Relaxed structures from a DFT study of interstitial H in amorphous In-Zn oxide (In:Zn = 2:1)

They can include metastable forms and reference structures, such as a clean host or a free molecule. Learned potentials proposed many of the starting structures, and made any amorphous part.

A periodic cell (HIn48O96Zn24, charge +1), relaxed in HSE06:
169
Lattice="13.0123 0 0 0 13.0123 0 0 0 13.0123" pbc="T T T"
O 3.695 1.38 0.574
O 10.785 6.524 0.643
In 2.823 12.358 0.633
In 9.238 2.808 0.898
Zn 5.802 4.924 0.925
O 2.746 7.931 0.946
In 4.197 9.396 0.863
O 0.927 5.588 1.086
O 7.228 6.326 1.145
O 7.628 11.088 1.054
Zn 7.35 0.24 1.173
Zn 9.621 10.939 1.224
Zn 1.211 9.279 1.384
O 0.18 12.101 1.392
O 0.896 2.287 1.488
In 7.408 8.641 1.522
In 12.139 0.987 1.553
O 4.026 5.548 1.644
O 11.197 2.895 1.668
O 2.727 10.585 1.814
In 12.961 4.087 2.191
O 10.422 12.617 2.159
O 8.265 1.46 2.334
O 5.656 3.204 2.307
O 10.809 9.752 2.277
In 11.184 7.485 2.389
In 4.541 1.396 2.524
O 8.682 4.071 2.523
O 5.501 9.205 2.53
In 2.234 6.733 2.627
O 0.371 7.938 2.566
O 2.769 0.177 2.727
O 5.851 12.866 2.662
O 8.909 7.789 2.83
Zn 6.348 11.066 2.816
In 12.02 11.421 2.98
In 8.03 5.93 3.139
Zn 7.298 2.794 3.329
O 11.534 5.364 3.318
Zn 10.444 3.741 3.427
In 4.447 4.472 3.475
Zn 9.413 0.549 3.626
O 12.563 0.594 3.71
O 7.768 10.172 3.728
In 1.496 1.484 3.816
In 2.652 11.432 3.821
O 0.537 3.302 4.017
O 6.18 5.558 4.039
O 0.768 10.57 3.972
O 2.674 5.338 4.092
In 9.72 9.462 4.117
O 3.764 2.466 4.215
Zn 4.568 8.796 4.248
O 2.704 7.994 4.329
O 11.25 8.03 4.453
O 10.139 2.255 4.641
In 0.482 8.4 4.614
O 4.289 10.669 4.746
H 5.598 12.914 4.779
O 11.188 11.006 4.857
O 8.907 5.622 5.053
O 7.034 2.585 5.222
Zn 0.996 4.659 5.198
O 8.577 12.588 5.164
Zn 11.831 1.526 5.387
O 1.768 12.993 5.382
In 11.038 6.221 5.495
Zn 7.498 10.786 5.497
O 0.175 6.507 5.636
O 5.517 0.078 5.735
O 5.158 7.59 5.806
In 0.097 11.524 5.795
In 3.321 6.463 5.869
In 4.953 2.473 5.977
In 9.014 3.67 6.019
In 6.568 5.845 6.063
O 9.094 9.77 6.105
O 4.719 4.63 6.331
O 10.956 4.39 6.437
O 0.524 9.426 6.388
In 7.545 0.813 6.512
Zn 4.807 11.374 6.477
In 10.022 11.725 6.551
O 0.157 2.305 6.683
O 2.014 5.031 6.749
O 11.747 12.94 6.74
O 6.554 10.468 7.147
In 1.518 0.819 7.367
O 8.878 2.169 7.411
O 7.637 4.652 7.376
O 3.278 2.033 7.513
Zn 0.908 6.531 7.523
O 7.414 7.386 7.545
O 10.834 7.419 7.454
O 2.693 7.574 7.617
In 5.557 8.653 7.584
Zn 12.058 8.964 7.556
O 5.986 1.808 7.69
In 9.145 8.572 7.729
O 1.067 11.611 7.692
Zn 3.216 4.009 7.77
O 4.028 10.229 7.827
In 12.087 3.558 7.888
In 2.007 9.627 7.901
O 8.544 12.501 7.93
O 11.034 10.503 8.012
Zn 7.187 3.078 8.53
O 0.008 5.213 8.734
O 0.27 8.075 8.84
In 12.194 12.027 8.794
In 4.546 1.048 9.033
Zn 9.521 1.353 8.996
In 7.81 5.937 9.11
In 7.448 11.161 9.109
O 0.455 0.745 9.223
O 5.19 7.505 9.213
O 3.153 12.549 9.342
O 3.076 4.966 9.452
O 9.81 5.62 9.528
In 11.574 6.694 9.49
O 8.682 9.452 9.508
O 11.034 2.887 9.568
O 5.857 12.519 9.632
In 3.202 7.154 9.702
O 10.742 0.157 9.925
O 6.521 4.447 9.858
O 2.584 9.324 9.99
In 4.153 10.871 10.005
O 7.967 2.041 10.089
O 5.985 9.963 10.397
Zn 1.603 12.612 10.383
O 0.163 11.152 10.478
O 4.406 2.264 10.644
In 1.141 4.777 10.552
In 12.239 1.598 10.682
Zn 10.465 4.316 10.81
In 4.629 4.361 10.844
O 11.447 8.306 10.821
In 0.557 8.903 10.82
Zn 7.085 0.557 10.878
O 7.759 6.844 11.005
In 6.034 7.906 11.111
O 8.113 11.764 11.092
O 0.677 2.883 11.233
O 12.137 5.346 11.213
O 1.621 6.828 11.178
Zn 7.559 3.521 11.338
In 9.759 9.371 11.295
O 4.482 6.478 11.552
In 9.81 12.837 11.789
O 2.79 4.196 12.101
O 1.583 0.149 12.221
O 9.133 4.279 12.293
In 6.4 11.084 12.268
Zn 5.157 1.843 12.399
O 10.555 10.986 12.426
O 4.157 11.063 12.443
O 11.731 0.598 12.458
O 5.96 3.67 12.481
In 12.669 11.547 12.491
O 6.18 0.201 12.593
O 8.709 1.257 12.696
In 1.997 2.312 12.712
O 0.461 9.633 12.73
In 8.866 6.416 12.754
In 2.877 6.113 12.88
Zn 12.452 6.095 12.895
O 8.826 8.558 12.943
O 5.999 8.974 12.918

A periodic cell (HIn48O96Zn24, charge +1), relaxed in r2SCAN:
169
Lattice="13.0123 0 0 0 13.0123 0 0 0 13.0123" pbc="T T T"
O 3.711 1.355 0.578
O 10.777 6.505 0.646
In 2.756 12.346 0.664
In 4.189 9.384 0.816
In 9.242 2.805 0.867
O 2.728 7.931 0.931
Zn 5.799 4.916 0.965
O 7.688 11.078 1.023
O 0.918 5.584 1.058
O 7.227 6.306 1.087
Zn 9.657 10.936 1.198
Zn 7.263 0.042 1.385
Zn 1.213 9.274 1.402
O 0.274 12.108 1.383
O 0.953 2.295 1.515
In 12.195 1.002 1.567
In 7.436 8.815 1.58
O 11.214 2.896 1.663
O 4.019 5.539 1.67
O 2.744 10.556 1.833
O 10.466 12.627 2.132
In 12.982 4.093 2.205
O 8.266 1.4 2.271
O 10.841 9.768 2.26
O 5.646 3.219 2.38
In 11.197 7.5 2.374
In 4.518 1.411 2.537
O 8.697 4.023 2.534
O 5.444 9.158 2.527
In 2.248 6.717 2.623
O 0.378 7.923 2.559
O 2.769 0.152 2.735
O 8.944 7.827 2.81
O 5.81 12.835 2.803
In 8.078 5.942 3.038
In 12.068 11.421 2.962
Zn 5.987 10.987 3.156
Zn 7.321 2.74 3.303
O 11.516 5.371 3.329
Zn 10.475 3.714 3.429
Zn 9.444 0.539 3.6
In 4.489 4.528 3.592
O 12.617 0.558 3.734
O 7.7 10.171 3.672
In 2.673 11.41 3.843
In 1.55 1.503 3.871
O 6.2 5.79 3.891
O 0.787 10.537 3.968
O 0.43 3.263 4.068
O 2.592 5.303 4.082
In 9.718 9.48 4.097
O 3.665 2.424 4.231
Zn 4.577 8.698 4.242
O 2.715 7.979 4.35
O 11.263 8.048 4.457
O 10.152 2.212 4.618
In 0.488 8.371 4.615
O 4.436 10.673 4.655
O 11.183 11.025 4.834
H 5.576 12.973 4.772
O 8.873 5.648 5.029
O 8.556 12.592 5.129
O 7.034 2.58 5.195
Zn 0.97 4.641 5.2
Zn 11.869 1.547 5.372
O 1.824 12.925 5.408
In 11.031 6.221 5.483
Zn 7.487 10.801 5.464
O 5.475 0.115 5.738
O 0.181 6.48 5.658
O 5.16 7.616 5.823
In 0.091 11.513 5.788
O 4.783 4.663 5.92
In 6.661 5.945 5.928
In 3.344 6.414 5.882
In 4.904 2.493 5.978
In 8.985 3.676 5.986
O 9.07 9.801 6.069
O 10.951 4.361 6.39
O 0.529 9.414 6.382
In 7.53 0.835 6.491
Zn 4.808 11.398 6.465
In 10.013 11.753 6.526
O 0.205 2.276 6.699
O 11.75 12.946 6.749
O 2.033 4.977 6.751
O 6.557 10.536 7.135
O 7.57 4.679 7.328
In 1.536 0.731 7.411
O 8.875 2.192 7.403
O 10.842 7.414 7.433
O 3.26 2.014 7.539
Zn 0.914 6.508 7.531
O 7.457 7.444 7.489
Zn 12.074 8.95 7.547
O 2.693 7.536 7.62
In 5.596 8.684 7.597
O 5.964 1.844 7.684
In 9.19 8.638 7.73
O 1.029 11.574 7.715
O 4.022 10.239 7.787
In 12.056 3.521 7.873
Zn 2.899 3.839 7.925
In 2.004 9.6 7.909
O 8.548 12.547 7.929
O 10.997 10.467 7.988
Zn 7.176 3.123 8.504
O 0.006 5.185 8.717
O 0.278 8.063 8.831
In 12.157 12.004 8.808
Zn 9.484 1.332 8.995
In 4.581 1.06 9.073
In 7.784 5.972 9.06
In 7.436 11.213 9.118
O 0.438 0.731 9.246
O 5.236 7.451 9.183
O 3.13 12.57 9.252
O 9.793 5.562 9.441
O 3.054 4.939 9.468
In 11.544 6.676 9.465
O 8.659 9.495 9.502
O 10.998 2.869 9.562
In 3.228 7.142 9.703
O 5.85 12.544 9.751
O 10.722 0.144 9.933
O 6.522 4.471 9.873
O 7.904 2.054 10.02
O 2.606 9.309 9.994
In 4.13 10.896 10.024
O 5.975 9.958 10.354
Zn 1.614 12.599 10.367
O 0.182 11.123 10.463
In 1.105 4.789 10.579
In 12.217 1.601 10.694
O 4.344 2.246 10.709
Zn 10.415 4.302 10.784
O 11.426 8.298 10.799
In 0.552 8.873 10.83
In 4.64 4.351 10.867
O 7.831 6.931 10.942
Zn 7.157 0.618 11.008
In 6.055 7.916 11.103
O 8.127 11.782 11.104
O 12.091 5.347 11.197
O 1.615 6.831 11.177
O 0.654 2.893 11.264
Zn 7.579 3.509 11.335
In 9.736 9.377 11.287
O 4.487 6.492 11.545
In 9.829 12.833 11.835
O 2.799 4.2 12.104
O 1.584 0.152 12.188
O 9.126 4.318 12.275
In 6.402 11.097 12.252
Zn 5.197 1.822 12.433
O 10.597 10.975 12.418
O 4.127 11.078 12.402
O 11.757 0.588 12.483
O 8.758 1.41 12.486
O 5.977 3.652 12.509
In 12.7 11.55 12.48
O 6.232 0.198 12.709
In 2.032 2.308 12.697
In 8.857 6.454 12.736
O 0.474 9.627 12.744
In 2.881 6.109 12.889
Zn 12.43 6.059 12.893
O 6.022 9.007 12.912
O 8.841 8.596 12.972

A periodic cell (HIn48O96Zn24, charge +1), relaxed in HSE06:
169
Lattice="13.0123 0 0 0 13.0123 0 0 0 13.0123" pbc="T T T"
O 3.702 1.387 0.588
O 10.776 6.527 0.646
In 2.828 12.361 0.643
In 9.256 2.805 0.889
O 2.747 7.932 0.932
In 4.199 9.396 0.855
Zn 5.792 4.917 0.976
O 7.628 11.093 1.049
O 0.917 5.576 1.076
O 7.247 6.328 1.098
Zn 7.336 0.239 1.179
Zn 9.62 10.943 1.232
Zn 1.216 9.272 1.379
O 0.193 12.097 1.388
O 0.914 2.289 1.508
In 7.403 8.631 1.506
In 12.162 0.988 1.56
O 11.212 2.893 1.667
O 4.022 5.556 1.673
O 2.726 10.576 1.808
In 12.977 4.086 2.212
O 10.433 12.62 2.161
O 8.275 1.454 2.322
O 10.825 9.764 2.275
O 5.639 3.239 2.382
In 11.198 7.508 2.378
In 4.53 1.416 2.542
O 8.701 4.054 2.521
O 5.51 9.216 2.517
In 2.254 6.727 2.619
O 0.381 7.928 2.564
O 2.77 0.161 2.726
O 5.847 12.88 2.662
O 8.935 7.815 2.806
Zn 6.35 11.075 2.813
In 12.035 11.427 2.983
In 8.099 5.94 3.075
Zn 7.311 2.782 3.322
O 11.526 5.365 3.327
Zn 10.464 3.721 3.432
Zn 9.421 0.549 3.625
In 4.492 4.531 3.596
O 12.586 0.586 3.712
O 7.776 10.188 3.726
In 1.526 1.488 3.838
In 2.655 11.418 3.818
O 6.227 5.755 3.907
O 0.773 10.554 3.972
O 0.486 3.274 4.051
O 2.62 5.325 4.075
In 9.728 9.471 4.115
O 3.702 2.419 4.234
Zn 4.59 8.789 4.241
O 2.723 7.981 4.329
O 11.26 8.033 4.452
In 0.501 8.38 4.611
O 10.144 2.247 4.65
O 4.3 10.666 4.736
H 5.596 12.915 4.787
O 11.192 11.015 4.857
O 8.89 5.636 5.045
O 7.035 2.582 5.214
Zn 1 4.658 5.188
O 8.579 12.602 5.168
Zn 11.858 1.538 5.376
O 1.765 12.967 5.396
In 11.042 6.219 5.484
Zn 7.5 10.798 5.494
O 0.181 6.49 5.649
O 5.518 0.075 5.744
O 5.165 7.611 5.811
In 0.097 11.502 5.797
O 4.78 4.663 5.923
In 6.645 5.919 5.943
In 3.345 6.443 5.864
In 4.923 2.501 5.971
In 8.988 3.675 6.013
O 9.098 9.788 6.099
O 10.929 4.392 6.436
O 0.537 9.408 6.384
In 7.528 0.827 6.505
Zn 4.803 11.365 6.472
In 10.026 11.742 6.546
O 0.162 2.309 6.716
O 2.054 5.002 6.742
O 11.765 12.94 6.747
O 6.557 10.483 7.148
O 7.569 4.671 7.335
In 1.48 0.767 7.376
O 8.844 2.194 7.427
O 10.838 7.42 7.445
O 3.231 2.002 7.538
Zn 0.917 6.511 7.524
O 7.438 7.412 7.519
O 2.693 7.543 7.617
In 5.576 8.657 7.587
Zn 12.069 8.957 7.552
O 5.943 1.84 7.678
In 9.165 8.598 7.727
O 1.052 11.582 7.708
O 4.028 10.219 7.826
In 12.047 3.555 7.89
Zn 2.899 3.846 7.913
In 2.012 9.602 7.903
O 8.547 12.526 7.93
O 11.032 10.494 8
Zn 7.171 3.091 8.523
O 0.013 5.194 8.732
O 0.274 8.063 8.84
In 12.184 12.008 8.811
In 4.545 1.037 9.042
Zn 9.495 1.334 8.995
In 7.797 5.94 9.069
In 7.448 11.175 9.103
O 0.449 0.725 9.243
O 5.195 7.489 9.2
O 3.151 12.537 9.347
O 3.041 4.938 9.471
O 9.802 5.594 9.482
In 11.56 6.687 9.474
O 8.684 9.475 9.498
O 11.022 2.872 9.574
O 5.862 12.525 9.632
In 3.203 7.141 9.703
O 10.733 0.15 9.929
O 6.517 4.454 9.861
O 2.585 9.306 9.992
In 4.148 10.858 10.006
O 7.947 2.048 10.083
O 5.985 9.961 10.385
Zn 1.605 12.601 10.4
O 0.163 11.14 10.491
O 4.398 2.263 10.647
In 1.11 4.787 10.591
In 12.233 1.592 10.689
Zn 10.443 4.311 10.792
O 11.431 8.307 10.796
In 0.55 8.886 10.823
Zn 7.089 0.563 10.889
In 4.629 4.355 10.853
O 7.779 6.862 10.961
In 6.04 7.899 11.098
O 8.112 11.768 11.091
O 12.108 5.357 11.208
O 1.619 6.824 11.185
O 0.661 2.886 11.255
Zn 7.549 3.524 11.344
In 9.753 9.38 11.286
O 4.476 6.473 11.534
In 9.809 12.837 11.798
O 2.792 4.192 12.112
O 1.596 0.158 12.228
O 9.132 4.281 12.283
In 6.4 11.082 12.262
Zn 5.156 1.843 12.405
O 10.55 10.985 12.43
O 4.157 11.064 12.437
O 11.734 0.591 12.465
O 5.955 3.672 12.504
In 12.66 11.531 12.5
O 6.178 0.2 12.594
O 8.707 1.271 12.678
In 2 2.313 12.724
In 8.872 6.425 12.718
O 0.432 9.607 12.736
In 2.891 6.104 12.89
Zn 12.438 6.079 12.904
O 8.821 8.565 12.925
O 5.996 8.969 12.902

A periodic cell (HIn48O96Zn24, charge +1), relaxed in r2SCAN:
169
Lattice="13.0123 0 0 0 13.0123 0 0 0 13.0123" pbc="T T T"
O 3.729 1.412 0.119
Zn 5.509 2.058 0.475
Zn 5.719 5.511 0.534
In 3.13 12.469 0.596
O 10.81 6.504 0.652
In 4.212 9.378 0.836
In 9.208 2.842 0.896
O 2.741 7.916 0.948
O 7.75 11.03 0.992
O 0.924 5.567 1.068
O 7.265 6.494 1.121
Zn 9.697 10.895 1.143
Zn 1.217 9.276 1.371
Zn 7.286 12.948 1.424
O 0.153 12.117 1.46
In 12.104 0.986 1.584
O 0.892 2.284 1.557
O 4.018 5.487 1.589
In 7.475 8.803 1.563
O 11.168 2.91 1.698
O 2.749 10.617 1.725
O 10.389 12.621 2.139
In 12.912 4.112 2.211
O 8.198 1.371 2.289
O 10.795 9.73 2.28
O 5.574 12.431 2.332
O 5.517 2.581 2.416
In 11.173 7.491 2.392
O 8.611 4.041 2.538
O 5.431 8.988 2.54
In 2.243 6.688 2.635
O 0.38 7.916 2.551
O 2.873 0.225 2.733
O 8.926 7.775 2.862
In 11.982 11.399 2.976
In 7.932 5.935 3.099
In 4.412 4.239 3.241
Zn 5.94 10.821 3.207
Zn 7.285 2.757 3.318
O 11.452 5.377 3.338
Zn 10.404 3.737 3.445
In 4.776 0.865 3.532
Zn 9.409 0.535 3.608
O 7.678 10.121 3.683
In 2.595 11.403 3.726
O 12.553 0.584 3.751
In 1.502 1.512 3.773
O 0.745 10.525 3.947
O 0.445 3.299 4.041
O 6.098 5.346 3.982
O 2.715 5.237 4.053
In 9.685 9.444 4.125
Zn 4.519 8.669 4.256
O 3.641 2.483 4.391
O 2.681 7.933 4.353
O 11.254 8.045 4.474
O 10.098 2.226 4.61
In 0.471 8.372 4.614
O 4.343 10.648 4.603
O 11.145 11.011 4.853
O 8.766 5.652 5.066
O 8.523 12.571 5.116
O 6.993 2.627 5.215
Zn 1.012 4.605 5.217
O 1.789 12.972 5.347
Zn 11.815 1.551 5.373
In 11.006 6.224 5.488
Zn 7.47 10.796 5.464
O 5.36 0.242 5.574
O 0.164 6.461 5.613
In 3.376 6.361 5.838
O 5.196 7.567 5.791
In 0.07 11.561 5.756
In 8.96 3.652 6.005
In 6.598 5.839 6.023
In 4.906 2.586 6.093
O 9.043 9.779 6.095
In 7.431 0.802 6.434
O 10.909 4.375 6.395
O 0.495 9.446 6.372
Zn 4.813 11.51 6.35
O 4.742 4.699 6.52
In 9.982 11.745 6.542
O 0.149 2.315 6.661
O 11.707 12.965 6.737
O 2.013 5.005 6.765
O 6.516 10.551 7.108
In 1.507 0.821 7.364
O 8.838 2.122 7.36
O 7.628 4.652 7.411
O 10.825 7.42 7.432
Zn 0.89 6.533 7.471
O 2.683 7.602 7.51
O 3.238 2.077 7.605
O 7.378 7.423 7.584
In 5.542 8.692 7.588
Zn 12.054 8.966 7.552
O 5.979 1.823 7.726
In 9.14 8.595 7.747
O 4.026 10.304 7.712
O 1.031 11.648 7.661
In 2.017 9.695 7.826
In 12.042 3.549 7.873
Zn 3.199 4.04 7.865
O 8.498 12.533 7.907
O 11.001 10.49 7.998
Zn 7.188 3.097 8.544
O 0.02 5.196 8.706
O 0.279 8.039 8.814
In 12.161 12.038 8.789
In 4.54 0.981 8.971
Zn 9.418 1.262 8.954
In 7.795 5.938 9.131
In 7.421 11.218 9.123
O 0.431 0.763 9.234
O 5.109 7.512 9.256
O 3.096 12.549 9.303
O 3.131 5.003 9.519
O 9.81 5.614 9.508
In 11.576 6.687 9.468
O 8.674 9.517 9.505
O 10.973 2.912 9.553
In 3.097 7.196 9.564
O 5.815 12.534 9.749
O 10.697 0.157 9.915
O 6.525 4.436 9.941
O 2.566 9.357 9.921
O 7.894 2.023 10.028
In 4.143 10.89 10.008
O 5.993 9.963 10.326
O 0.158 11.146 10.445
Zn 1.582 12.643 10.402
In 1.14 4.758 10.538
O 4.476 2.226 10.627
In 12.165 1.619 10.666
Zn 10.438 4.321 10.816
O 11.442 8.313 10.792
In 0.525 8.955 10.785
Zn 6.997 0.686 11.028
In 4.676 4.342 10.956
O 7.799 6.94 10.975
O 1.673 6.85 11.141
In 6.041 7.953 11.106
O 8.1 11.838 11.103
O 0.639 2.873 11.249
O 12.148 5.355 11.196
In 9.78 9.435 11.268
Zn 7.605 3.444 11.396
H 4.204 1.767 11.46
In 9.8 12.882 11.832
O 4.748 6.368 11.897
O 2.773 4.189 12.075
O 1.559 0.011 12.276
O 9.136 4.373 12.297
O 4.223 11.067 12.349
In 6.429 11.143 12.269
O 8.809 1.533 12.444
O 10.629 11.031 12.388
O 11.745 0.63 12.476
In 12.78 11.606 12.51
O 6.046 3.747 12.647
In 1.923 2.295 12.747
In 8.911 6.498 12.723
O 0.452 9.624 12.727
O 6.265 0.31 12.766
In 2.817 6.117 12.849
Zn 12.453 6.086 12.884
O 6.042 9.039 12.916
O 8.917 8.623 12.964

A periodic cell (HIn48O96Zn24, charge +1), relaxed in HSE06:
169
Lattice="13.0123 0 0 0 13.0123 0 0 0 13.0123" pbc="T T T"
O 3.706 1.402 0.099
Zn 5.48 2.056 0.476
Zn 5.713 5.505 0.528
In 3.131 12.462 0.568
O 10.801 6.534 0.656
In 4.217 9.377 0.846
In 9.207 2.832 0.895
O 2.757 7.906 0.958
O 7.738 11.009 0.999
O 0.917 5.564 1.087
O 7.267 6.482 1.122
Zn 9.697 10.914 1.152
Zn 1.221 9.259 1.347
Zn 7.282 12.958 1.418
O 0.867 2.275 1.52
In 7.475 8.788 1.542
O 0.112 12.104 1.455
In 12.089 0.977 1.562
O 4.014 5.475 1.593
O 11.162 2.903 1.69
O 2.752 10.624 1.708
In 12.909 4.093 2.205
O 10.385 12.623 2.15
O 8.2 1.378 2.295
O 10.782 9.734 2.298
O 5.507 2.581 2.418
In 11.166 7.493 2.401
O 5.593 12.45 2.366
O 8.601 4.049 2.517
O 5.44 8.997 2.536
In 2.241 6.685 2.636
O 0.381 7.921 2.56
O 2.877 0.223 2.742
O 8.905 7.777 2.859
In 11.969 11.408 2.989
In 7.93 5.934 3.101
In 4.418 4.24 3.247
Zn 5.962 10.822 3.201
Zn 7.278 2.764 3.314
O 11.464 5.369 3.333
Zn 10.387 3.749 3.427
In 4.777 0.867 3.548
Zn 9.406 0.551 3.617
O 12.536 0.606 3.723
In 1.483 1.488 3.749
O 7.684 10.128 3.72
In 2.593 11.397 3.699
O 0.507 3.302 4.011
O 6.105 5.34 3.985
O 0.748 10.542 3.956
O 2.744 5.257 4.056
In 9.677 9.441 4.129
O 2.678 7.927 4.349
Zn 4.514 8.672 4.256
O 3.678 2.488 4.403
O 11.241 8.034 4.467
O 10.094 2.255 4.622
In 0.472 8.375 4.613
O 4.323 10.649 4.591
O 11.158 11.005 4.86
O 8.764 5.636 5.057
O 8.544 12.584 5.141
O 6.993 2.623 5.218
Zn 1.031 4.619 5.197
O 1.752 13.001 5.344
Zn 11.81 1.548 5.37
In 11.006 6.225 5.489
Zn 7.501 10.806 5.497
O 5.38 0.226 5.576
O 0.156 6.468 5.606
In 3.377 6.364 5.844
O 5.195 7.554 5.802
In 0.078 11.549 5.765
In 8.958 3.653 6.017
In 6.59 5.819 6.023
In 4.915 2.588 6.099
O 9.072 9.774 6.109
Zn 4.821 11.487 6.34
In 7.429 0.805 6.437
O 10.886 4.404 6.425
O 0.508 9.438 6.371
O 4.742 4.693 6.52
In 9.999 11.745 6.548
O 0.115 2.341 6.675
O 11.724 12.96 6.722
O 2.018 5.014 6.757
O 6.524 10.522 7.125
In 1.475 0.851 7.336
O 8.817 2.126 7.366
O 7.625 4.657 7.411
O 10.813 7.433 7.441
Zn 0.886 6.533 7.466
O 2.676 7.598 7.517
Zn 12.052 8.969 7.55
O 3.225 2.061 7.609
O 7.376 7.414 7.61
In 5.543 8.679 7.589
O 5.963 1.817 7.725
O 4.032 10.284 7.707
O 1.051 11.651 7.652
In 9.124 8.589 7.752
In 2.028 9.698 7.82
In 12.03 3.58 7.881
Zn 3.187 4.036 7.862
O 8.497 12.523 7.9
O 11.035 10.517 7.986
Zn 7.175 3.088 8.548
O 0.021 5.205 8.718
O 0.269 8.039 8.821
In 12.177 12.046 8.78
In 4.53 0.968 8.973
Zn 9.397 1.256 8.957
In 7.806 5.925 9.136
In 7.432 11.22 9.132
O 0.443 0.753 9.221
O 5.082 7.56 9.279
O 3.129 12.52 9.355
O 3.127 5.004 9.52
O 9.817 5.638 9.53
In 11.584 6.697 9.476
O 8.709 9.536 9.504
O 11.003 2.925 9.564
In 3.087 7.198 9.563
O 5.831 12.535 9.721
O 10.709 0.169 9.898
O 6.514 4.442 9.932
O 2.558 9.364 9.908
O 7.896 2.034 10.049
In 4.165 10.866 10.006
O 6.01 9.97 10.352
O 0.138 11.147 10.444
Zn 1.582 12.619 10.393
In 1.144 4.766 10.545
In 12.185 1.615 10.649
O 4.464 2.23 10.611
Zn 10.456 4.335 10.824
O 11.45 8.318 10.79
In 0.523 8.972 10.769
Zn 6.995 0.672 11.025
In 4.666 4.343 10.95
O 7.777 6.915 10.979
O 1.694 6.847 11.144
In 6.041 7.948 11.113
O 8.097 11.849 11.107
O 0.664 2.863 11.216
O 12.168 5.365 11.207
In 9.796 9.428 11.275
H 4.196 1.777 11.44
Zn 7.591 3.464 11.396
In 9.814 12.883 11.804
O 4.745 6.36 11.896
O 2.764 4.194 12.077
O 9.136 4.368 12.301
In 6.436 11.138 12.277
O 1.554 12.998 12.274
O 10.616 11.036 12.385
O 4.24 11.056 12.366
O 11.754 0.627 12.452
O 8.825 1.498 12.476
In 12.776 11.601 12.506
O 6.023 3.74 12.632
In 1.914 2.294 12.734
In 8.901 6.489 12.726
O 0.459 9.627 12.706
O 6.256 0.303 12.766
In 2.825 6.112 12.853
Zn 12.446 6.101 12.899
O 8.898 8.606 12.935
O 6.031 9.025 12.916
